Relaxed structures from a DFT study of the reaction SiH4(g) → SiH3* + H* (dissociative adsorption) at the two atoms of one dimer (bare Si and bare Si) on clean Si(001)-2×1, strained by +1.5% in its plane

They can include metastable forms and reference structures, such as a clean host or a free molecule. Learned potentials proposed many of the starting structures, and made any amorphous part.

A slab (H36Si113), relaxed in r2SCAN+rVV10 with the first 64 atoms held:
149
Lattice="15.6054 0 0 0 15.6054 0 0 0 25" pbc="T T F"
H 1.951 0.807 6
H 5.852 0.807 6
H 9.753 0.807 6
H 13.655 0.807 6
H 1.951 3.094 6
H 5.852 3.094 6
H 9.753 3.094 6
H 13.655 3.094 6
H 1.951 4.708 6
H 5.852 4.708 6
H 9.753 4.708 6
H 13.655 4.708 6
H 1.951 6.996 6
H 5.852 6.996 6
H 9.753 6.996 6
H 13.655 6.996 6
H 1.951 8.61 6
H 5.852 8.61 6
H 9.753 8.61 6
H 13.655 8.61 6
H 1.951 10.897 6
H 5.852 10.897 6
H 9.753 10.897 6
H 13.655 10.897 6
H 1.951 12.511 6
H 5.852 12.511 6
H 9.753 12.511 6
H 13.655 12.511 6
H 1.951 14.798 6
H 5.852 14.798 6
H 9.753 14.798 6
H 13.655 14.798 6
Si 1.951 1.951 6.955
Si 5.852 1.951 6.955
Si 9.753 1.951 6.955
Si 13.655 1.951 6.955
Si 1.951 5.852 6.955
Si 5.852 5.852 6.955
Si 9.753 5.852 6.955
Si 13.655 5.852 6.955
Si 1.951 9.753 6.955
Si 5.852 9.753 6.955
Si 9.753 9.753 6.955
Si 13.655 9.753 6.955
Si 1.951 13.655 6.955
Si 5.852 13.655 6.955
Si 9.753 13.655 6.955
Si 13.655 13.655 6.955
Si 0 1.951 8.3
Si 3.901 1.951 8.3
Si 7.803 1.951 8.3
Si 11.704 1.951 8.3
Si 0 5.852 8.3
Si 3.901 5.852 8.3
Si 7.803 5.852 8.3
Si 11.704 5.852 8.3
Si 0 9.753 8.3
Si 3.901 9.753 8.3
Si 7.803 9.753 8.3
Si 11.704 9.753 8.3
Si 0 13.655 8.3
Si 3.901 13.655 8.3
Si 7.803 13.655 8.3
Si 11.704 13.655 8.3
Si 3.966 0 9.639
Si 7.787 0 9.644
Si 11.764 0 9.641
Si 15.589 0 9.645
Si 3.917 3.902 9.646
Si 7.742 3.903 9.641
Si 11.719 3.9 9.643
Si 15.541 3.902 9.64
Si 3.966 7.803 9.636
Si 7.79 7.803 9.643
Si 11.77 7.803 9.635
Si 15.589 7.803 9.644
Si 3.917 11.703 9.646
Si 7.742 11.703 9.641
Si 11.719 11.705 9.643
Si 15.541 11.703 9.64
Si 1.985 0 10.878
Si 9.783 0 10.883
Si 1.916 3.903 10.882
Si 9.724 3.903 10.882
Si 1.986 7.803 10.875
Si 9.792 7.803 10.874
Si 1.916 11.702 10.882
Si 9.724 11.702 10.882
Si 5.88 0 11.091
Si 13.68 0 11.091
Si 5.825 3.903 11.092
Si 13.625 3.902 11.089
Si 5.879 7.803 11.085
Si 13.682 7.803 11.088
Si 5.825 11.703 11.092
Si 13.625 11.704 11.089
Si 1.95 1.951 12.188
Si 9.75 1.951 12.19
Si 1.949 5.857 12.188
Si 9.761 5.853 12.179
Si 1.949 9.749 12.189
Si 9.761 9.752 12.18
Si 1.95 13.655 12.187
Si 9.75 13.654 12.189
Si 5.852 1.952 12.489
Si 13.65 1.952 12.489
Si 5.855 5.857 12.487
Si 13.642 5.852 12.486
Si 5.855 9.748 12.487
Si 13.642 9.753 12.485
Si 5.852 13.654 12.489
Si 13.65 13.653 12.489
Si 3.784 1.847 13.716
Si 11.581 1.855 13.716
Si 0.115 2.055 13.715
Si 7.918 2.059 13.72
Si 0.107 5.747 13.71
Si 7.942 5.767 13.683
Si 3.784 5.96 13.717
Si 11.58 5.975 13.724
Si 3.784 9.646 13.717
Si 11.58 9.631 13.724
Si 7.942 9.838 13.684
Si 0.107 9.857 13.71
Si 7.918 13.545 13.72
Si 0.116 13.55 13.713
Si 3.783 13.76 13.715
Si 11.581 13.751 13.716
Si 0.997 0 14.439
Si 8.796 -0.001 14.441
Si 2.901 3.904 14.435
Si 10.704 3.919 14.429
Si 0.973 7.802 14.438
Si 2.902 11.703 14.435
Si 10.704 11.687 14.429
Si 8.755 7.802 14.587
Si 3.225 0.001 15.135
Si 11.022 0.001 15.122
Si 0.674 3.904 15.131
Si 8.476 3.924 15.114
Si 3.204 7.803 15.136
Si 0.675 11.701 15.129
Si 8.476 11.681 15.113
Si 11.078 7.803 15.212
H 6.058 6.562 16.152
H 6.059 9.045 16.157
H 8.129 7.802 16.291
Si 6.625 7.802 16.71
H 6.681 7.799 18.188

A slab (H36Si113), relaxed in r2SCAN+rVV10 with the first 64 atoms held:
149
Lattice="15.6054 0 0 0 15.6054 0 0 0 25" pbc="T T F"
H 1.951 0.807 6
H 5.852 0.807 6
H 9.753 0.807 6
H 13.655 0.807 6
H 1.951 3.094 6
H 5.852 3.094 6
H 9.753 3.094 6
H 13.655 3.094 6
H 1.951 4.708 6
H 5.852 4.708 6
H 9.753 4.708 6
H 13.655 4.708 6
H 1.951 6.996 6
H 5.852 6.996 6
H 9.753 6.996 6
H 13.655 6.996 6
H 1.951 8.61 6
H 5.852 8.61 6
H 9.753 8.61 6
H 13.655 8.61 6
H 1.951 10.897 6
H 5.852 10.897 6
H 9.753 10.897 6
H 13.655 10.897 6
H 1.951 12.511 6
H 5.852 12.511 6
H 9.753 12.511 6
H 13.655 12.511 6
H 1.951 14.798 6
H 5.852 14.798 6
H 9.753 14.798 6
H 13.655 14.798 6
Si 1.951 1.951 6.955
Si 5.852 1.951 6.955
Si 9.753 1.951 6.955
Si 13.655 1.951 6.955
Si 1.951 5.852 6.955
Si 5.852 5.852 6.955
Si 9.753 5.852 6.955
Si 13.655 5.852 6.955
Si 1.951 9.753 6.955
Si 5.852 9.753 6.955
Si 9.753 9.753 6.955
Si 13.655 9.753 6.955
Si 1.951 13.655 6.955
Si 5.852 13.655 6.955
Si 9.753 13.655 6.955
Si 13.655 13.655 6.955
Si 0 1.951 8.3
Si 3.901 1.951 8.3
Si 7.803 1.951 8.3
Si 11.704 1.951 8.3
Si 0 5.852 8.3
Si 3.901 5.852 8.3
Si 7.803 5.852 8.3
Si 11.704 5.852 8.3
Si 0 9.753 8.3
Si 3.901 9.753 8.3
Si 7.803 9.753 8.3
Si 11.704 9.753 8.3
Si 0 13.655 8.3
Si 3.901 13.655 8.3
Si 7.803 13.655 8.3
Si 11.704 13.655 8.3
Si 3.961 0 9.638
Si 7.787 0 9.646
Si 11.763 0 9.636
Si 15.591 0 9.649
Si 3.928 3.899 9.643
Si 7.759 3.899 9.643
Si 11.726 3.9 9.645
Si 15.557 3.9 9.643
Si 3.941 7.803 9.642
Si 7.769 7.803 9.634
Si 11.747 7.803 9.637
Si 15.576 7.803 9.639
Si 3.928 11.707 9.643
Si 7.757 11.707 9.642
Si 11.725 11.706 9.645
Si 15.556 11.705 9.642
Si 1.987 0 10.887
Si 9.786 0 10.88
Si 1.937 3.89 10.889
Si 9.737 3.895 10.898
Si 1.956 7.802 10.892
Si 9.758 7.803 10.872
Si 1.936 11.715 10.888
Si 9.736 11.712 10.896
Si 5.873 0 11.088
Si 13.675 0 11.087
Si 5.84 3.896 11.085
Si 13.637 3.897 11.086
Si 5.856 7.803 11.078
Si 13.661 7.803 11.077
Si 5.84 11.709 11.084
Si 13.636 11.709 11.085
Si 1.948 1.944 12.2
Si 9.756 1.941 12.197
Si 1.9 5.846 12.191
Si 9.695 5.86 12.179
Si 9.694 9.748 12.177
Si 1.9 9.76 12.19
Si 1.947 13.66 12.199
Si 9.755 13.665 12.197
Si 5.844 1.947 12.487
Si 13.643 1.947 12.488
Si 5.892 5.851 12.469
Si 13.676 5.854 12.473
Si 5.891 9.754 12.469
Si 13.675 9.753 12.471
Si 5.844 13.658 12.488
Si 13.643 13.659 12.488
Si 11.583 5.857 13.647
Si 11.58 9.751 13.644
Si 3.783 1.831 13.734
Si 11.583 1.83 13.732
Si 0.101 2.041 13.714
Si 7.909 2.035 13.711
Si 0.121 5.834 13.733
Si 3.814 5.829 13.667
Si 7.936 5.886 13.735
Si 7.936 9.721 13.735
Si 0.122 9.773 13.731
Si 3.813 9.775 13.666
Si 0.102 13.563 13.714
Si 7.909 13.569 13.712
Si 3.781 13.773 13.734
Si 11.583 13.776 13.733
Si 0.992 -0.001 14.441
Si 2.825 3.846 14.423
Si 10.647 3.858 14.418
Si 2.786 7.802 14.382
Si 10.644 11.75 14.418
Si 2.82 11.758 14.423
Si 8.803 -0.001 14.45
Si 10.605 7.804 14.562
Si 8.44 3.934 15.033
Si 0.594 7.804 14.995
Si 8.438 11.671 15.037
Si 0.615 3.917 15.087
Si 8.326 7.803 15.117
Si 0.612 11.687 15.092
Si 3.22 -0.001 15.153
Si 11.031 0 15.16
H 13.473 8.968 16.189
H 13.402 6.5 16.325
H 11.366 7.798 16.294
Si 12.831 7.781 16.788
H 12.739 7.867 18.262

A slab (H36Si113), relaxed in r2SCAN+rVV10 with the first 64 atoms held:
149
Lattice="15.6054 0 0 0 15.6054 0 0 0 25" pbc="T T F"
H 1.951 0.807 6
H 5.852 0.807 6
H 9.753 0.807 6
H 13.655 0.807 6
H 1.951 3.094 6
H 5.852 3.094 6
H 9.753 3.094 6
H 13.655 3.094 6
H 1.951 4.708 6
H 5.852 4.708 6
H 9.753 4.708 6
H 13.655 4.708 6
H 1.951 6.996 6
H 5.852 6.996 6
H 9.753 6.996 6
H 13.655 6.996 6
H 1.951 8.61 6
H 5.852 8.61 6
H 9.753 8.61 6
H 13.655 8.61 6
H 1.951 10.897 6
H 5.852 10.897 6
H 9.753 10.897 6
H 13.655 10.897 6
H 1.951 12.511 6
H 5.852 12.511 6
H 9.753 12.511 6
H 13.655 12.511 6
H 1.951 14.798 6
H 5.852 14.798 6
H 9.753 14.798 6
H 13.655 14.798 6
Si 1.951 1.951 6.955
Si 5.852 1.951 6.955
Si 9.753 1.951 6.955
Si 13.655 1.951 6.955
Si 1.951 5.852 6.955
Si 5.852 5.852 6.955
Si 9.753 5.852 6.955
Si 13.655 5.852 6.955
Si 1.951 9.753 6.955
Si 5.852 9.753 6.955
Si 9.753 9.753 6.955
Si 13.655 9.753 6.955
Si 1.951 13.655 6.955
Si 5.852 13.655 6.955
Si 9.753 13.655 6.955
Si 13.655 13.655 6.955
Si 0 1.951 8.3
Si 3.901 1.951 8.3
Si 7.803 1.951 8.3
Si 11.704 1.951 8.3
Si 0 5.852 8.3
Si 3.901 5.852 8.3
Si 7.803 5.852 8.3
Si 11.704 5.852 8.3
Si 0 9.753 8.3
Si 3.901 9.753 8.3
Si 7.803 9.753 8.3
Si 11.704 9.753 8.3
Si 0 13.655 8.3
Si 3.901 13.655 8.3
Si 7.803 13.655 8.3
Si 11.704 13.655 8.3
Si 3.965 0 9.638
Si 7.787 0 9.644
Si 11.766 0 9.641
Si 15.59 0 9.644
Si 3.915 3.901 9.645
Si 7.741 3.902 9.641
Si 11.72 3.901 9.645
Si 15.54 3.901 9.639
Si 3.966 7.803 9.636
Si 7.789 7.803 9.644
Si 11.77 7.803 9.638
Si 15.591 7.803 9.644
Si 3.915 11.704 9.645
Si 7.741 11.703 9.641
Si 11.72 11.705 9.644
Si 15.54 11.704 9.639
Si 1.986 0 10.877
Si 9.784 0 10.882
Si 1.914 3.901 10.88
Si 9.722 3.904 10.882
Si 1.987 7.803 10.877
Si 9.79 7.803 10.877
Si 1.914 11.703 10.88
Si 9.722 11.702 10.882
Si 5.879 0 11.089
Si 13.682 0 11.091
Si 5.824 3.902 11.09
Si 13.627 3.903 11.091
Si 5.879 7.803 11.086
Si 13.684 7.803 11.089
Si 5.824 11.704 11.09
Si 13.627 11.703 11.09
Si 1.949 1.95 12.186
Si 9.751 1.951 12.189
Si 1.95 5.854 12.185
Si 9.756 5.852 12.184
Si 1.951 9.751 12.187
Si 9.756 9.754 12.183
Si 1.949 13.655 12.185
Si 9.75 13.654 12.189
Si 5.849 1.951 12.487
Si 13.653 1.952 12.489
Si 5.852 5.855 12.486
Si 13.649 5.853 12.489
Si 5.852 9.751 12.485
Si 13.649 9.752 12.488
Si 5.849 13.655 12.488
Si 13.653 13.654 12.489
Si 3.781 1.845 13.715
Si 11.583 1.854 13.715
Si 0.117 2.055 13.716
Si 7.916 2.056 13.716
Si 0.116 5.749 13.714
Si 7.933 5.76 13.69
Si 3.783 5.96 13.714
Si 11.582 5.97 13.721
Si 3.784 9.647 13.715
Si 11.582 9.636 13.72
Si 7.933 9.846 13.688
Si 0.116 9.856 13.714
Si 0.118 13.55 13.714
Si 7.916 13.548 13.717
Si 3.781 13.761 13.714
Si 11.583 13.753 13.715
Si 0.998 0 14.439
Si 8.796 -0.001 14.439
Si 2.904 3.903 14.436
Si 10.705 3.916 14.43
Si 0.997 7.802 14.444
Si 2.904 11.703 14.436
Si 10.705 11.691 14.429
Si 8.741 7.803 14.575
Si 3.224 0 15.136
Si 11.021 0.001 15.119
Si 0.678 3.903 15.13
Si 8.476 3.915 15.112
Si 3.228 7.803 15.139
Si 0.679 11.702 15.129
Si 8.477 11.687 15.113
Si 11.062 7.804 15.187
H 7.85 7.832 16.13
Si 8.351 7.756 17.598
H 9.104 6.499 17.739
H 9.142 8.973 17.847
H 7.07 7.742 18.343
